Relaxed structures: R-3m CdCN2(01-12) on Fm-3m MgSe(100)

3 cells of CdCN2(01-12) on 4 of MgSe(100), with [01-1-1] along [001]; the film is strained by +3.4% and +2.9% in the plane and −3.3% along its normal. The learned potential PET-MAD placed the film on the substrate, for up to three pairs of terminations. DFT then relaxed up to 6 Å on each side of the interface, with the rest of the substrate held and the rest of the film rigid, and the same atoms of each slab alone.

The interface (21 C, 21 Cd, 28 Mg, 42 N and 28 Se atoms), relaxed in r2SCAN+rVV10:
140
Lattice="3.8544 3.8544 0 -7.7089 7.7089 0 0 0 50.4" pbc="T T F"
Se -1.921 5.774 7.293
Se 1.934 5.774 7.293
Se -5.775 9.629 7.293
Se -1.921 9.629 7.293
Mg -3.849 3.851 7.506
Mg 0.005 3.851 7.506
Mg -7.704 7.705 7.506
Mg -3.849 7.705 7.506
Mg -1.926 1.928 10.029
Mg 1.928 1.928 10.029
Mg -5.781 5.783 10.029
Mg -1.926 5.783 10.029
Se -0.002 3.852 10.136
Se 3.853 3.852 10.136
Se -3.856 7.706 10.136
Se -0.002 7.706 10.136
Mg 0 0 12.824
Se -1.927 1.927 12.824
Se 1.927 1.927 12.824
Mg -3.854 3.854 12.824
Mg 0 3.854 12.824
Se -5.782 5.782 12.824
Se -1.927 5.782 12.824
Mg -3.854 7.709 12.824
Se 0 0 15.549
Mg -1.927 1.927 15.549
Mg 1.927 1.927 15.549
Se -3.854 3.854 15.549
Se 0 3.854 15.549
Mg -5.782 5.782 15.549
Mg -1.927 5.782 15.549
Se -3.854 7.709 15.549
Mg 0 0 18.275
Se -1.927 1.927 18.275
Se 1.927 1.927 18.275
Mg -3.854 3.854 18.275
Mg 0 3.854 18.275
Se -5.782 5.782 18.275
Se -1.927 5.782 18.275
Mg -3.854 7.709 18.275
Se -0.038 3.828 20.928
Se -0.013 0.032 21.015
Se -3.816 3.872 21.025
Mg 1.885 5.739 20.995
Mg -1.92 5.836 21.002
Se -3.847 7.724 21.017
Mg -5.789 5.808 21.069
Mg -5.758 9.636 21.053
Mg -0.064 3.795 23.471
Se 1.906 2 23.741
Se -1.803 5.803 23.689
Mg 0.013 0.056 23.819
Mg -3.767 3.962 23.79
Se -5.767 5.835 23.776
Mg -3.818 7.729 23.758
Se 1.847 5.698 23.897
N -3.509 3.859 25.902
N -3.53 7.698 25.885
N -0.205 0.209 26.035
Cd 1.308 4.257 26.382
C 0.401 1.169 26.546
C -2.471 4.162 26.456
Cd -1.505 6.767 26.477
C -4.356 7.07 26.587
Cd -3.307 9.773 26.607
N -1.39 4.528 26.939
N 0.981 2.113 27.028
N -5.092 6.473 27.325
N 1.158 4.694 28.644
N -1.663 7.099 28.807
N -4.094 9.59 28.859
Cd -1.3 4.731 29.227
C 1.945 5.489 29.155
Cd 1.254 2.166 29.264
Cd -4.035 7.202 29.313
C -0.82 7.891 29.255
C -3.363 10.461 29.345
N -1.123 2.427 29.676
N -3.828 4.812 29.687
N -6.473 7.487 29.762
N 1.381 2.306 31.561
N -1.188 4.876 31.561
N -3.758 7.445 31.561
Cd -1.052 2.523 31.988
C 2.158 3.164 31.989
Cd -3.622 5.093 31.988
C -0.412 5.733 31.989
Cd -6.191 7.662 31.988
C -2.981 8.303 31.989
N 2.936 4.019 32.415
N 0.367 6.589 32.415
N -2.203 9.159 32.415
N -0.769 2.726 34.288
N -3.338 5.295 34.288
N -5.908 7.865 34.288
C 0.008 3.583 34.716
Cd 3.222 4.228 34.716
C -2.562 6.153 34.716
Cd 0.652 6.797 34.716
C -5.131 8.723 34.716
Cd -1.917 9.367 34.716
N 0.786 4.439 35.143
N -1.783 7.009 35.143
N -4.353 9.578 35.143
N -0.349 0.576 37.016
N -2.919 3.145 37.016
N -5.489 5.715 37.016
C 0.427 1.433 37.444
C -2.142 4.003 37.444
Cd 1.072 4.647 37.443
C -4.712 6.573 37.444
Cd -1.498 7.217 37.443
Cd -4.067 9.787 37.443
N 1.206 2.289 37.87
N -1.364 4.859 37.87
N -3.933 7.428 37.87
N 1.203 4.808 39.78
N -1.367 7.378 39.78
N -3.936 9.947 39.78
C 2.038 5.649 40.109
C -0.531 8.219 40.109
C -3.101 10.789 40.109
Cd 1.399 2.44 40.192
Cd -1.171 5.009 40.192
Cd -3.741 7.579 40.192
N -0.982 2.634 40.433
N -3.551 5.204 40.433
N -6.121 7.774 40.433
N 1.469 2.511 42.602
N -1.101 5.081 42.602
N -3.671 7.65 42.602
Cd -0.928 2.683 42.775
Cd -3.498 5.252 42.775
Cd -6.067 7.822 42.775
C 2.334 3.375 42.854
C -0.235 5.944 42.854
C -2.805 8.514 42.854
N 3.183 4.222 43.07
N 0.614 6.792 43.07
N -1.956 9.361 43.07

The strained slab of R-3m CdCN2(01-12) alone (21 C, 21 Cd and 42 N atoms), relaxed in r2SCAN+rVV10:
84
Lattice="3.8544 3.8544 0 -7.7089 7.7089 0 0 0 30.24" pbc="T T F"
N 3.256 4.266 6.764
N 0.686 6.836 6.765
N -1.883 9.405 6.764
C 0.249 1.26 6.992
C -2.32 3.829 6.992
C -4.89 6.399 6.992
Cd 0.947 4.527 7.079
Cd -1.622 7.097 7.079
Cd -4.192 9.667 7.079
N 1.112 2.123 7.254
N -1.457 4.693 7.254
N -4.027 7.262 7.254
N 1.003 4.581 9.389
N -1.566 7.151 9.389
N -4.136 9.72 9.389
Cd 1.193 2.205 9.655
Cd -1.377 4.775 9.655
C 1.839 5.419 9.721
Cd -3.946 7.345 9.655
C -0.731 7.989 9.721
C -3.3 10.558 9.721
N -1.179 2.405 10.05
N -3.749 4.975 10.05
N -6.318 7.545 10.05
N 1.376 2.344 11.964
N -1.194 4.914 11.964
N -3.763 7.483 11.964
Cd -1.057 2.561 12.391
C 2.153 3.202 12.392
Cd -3.627 5.131 12.391
C -0.417 5.771 12.392
Cd -6.197 7.7 12.391
C -2.987 8.341 12.392
N 2.931 4.058 12.818
N 0.362 6.627 12.818
N -2.208 9.197 12.818
N -0.774 2.764 14.691
N -3.344 5.333 14.691
N -5.913 7.903 14.691
C 0.003 3.621 15.119
Cd 3.217 4.266 15.118
C -2.567 6.191 15.119
Cd 0.647 6.835 15.118
C -5.137 8.761 15.119
Cd -1.923 9.405 15.118
N 0.781 4.477 15.546
N -1.788 7.047 15.546
N -4.358 9.616 15.546
N -0.354 0.614 17.419
N -2.924 3.183 17.419
N -5.494 5.753 17.419
C 0.422 1.471 17.847
C -2.147 4.041 17.847
Cd 1.067 4.685 17.846
C -4.717 6.611 17.847
Cd -1.503 7.255 17.846
Cd -4.073 9.825 17.846
N 1.201 2.327 18.273
N -1.369 4.897 18.273
N -3.939 7.466 18.273
N 1.198 4.846 20.183
N -1.372 7.416 20.183
N -3.942 9.985 20.183
C -1.821 1.833 20.512
C -4.391 4.403 20.512
C -6.961 6.972 20.512
Cd 1.393 2.478 20.595
Cd -1.176 5.047 20.595
Cd -3.746 7.617 20.595
N -0.987 2.672 20.836
N -3.557 5.242 20.836
N -6.126 7.812 20.836
N 1.464 2.549 23.005
N -1.106 5.119 23.005
N -3.676 7.688 23.005
Cd -0.933 2.721 23.178
Cd -3.503 5.29 23.178
Cd -6.073 7.86 23.178
C 2.329 3.413 23.257
C -0.24 5.982 23.257
C -2.81 8.552 23.257
N 3.178 4.26 23.473
N 0.608 6.83 23.473
N -1.961 9.399 23.473
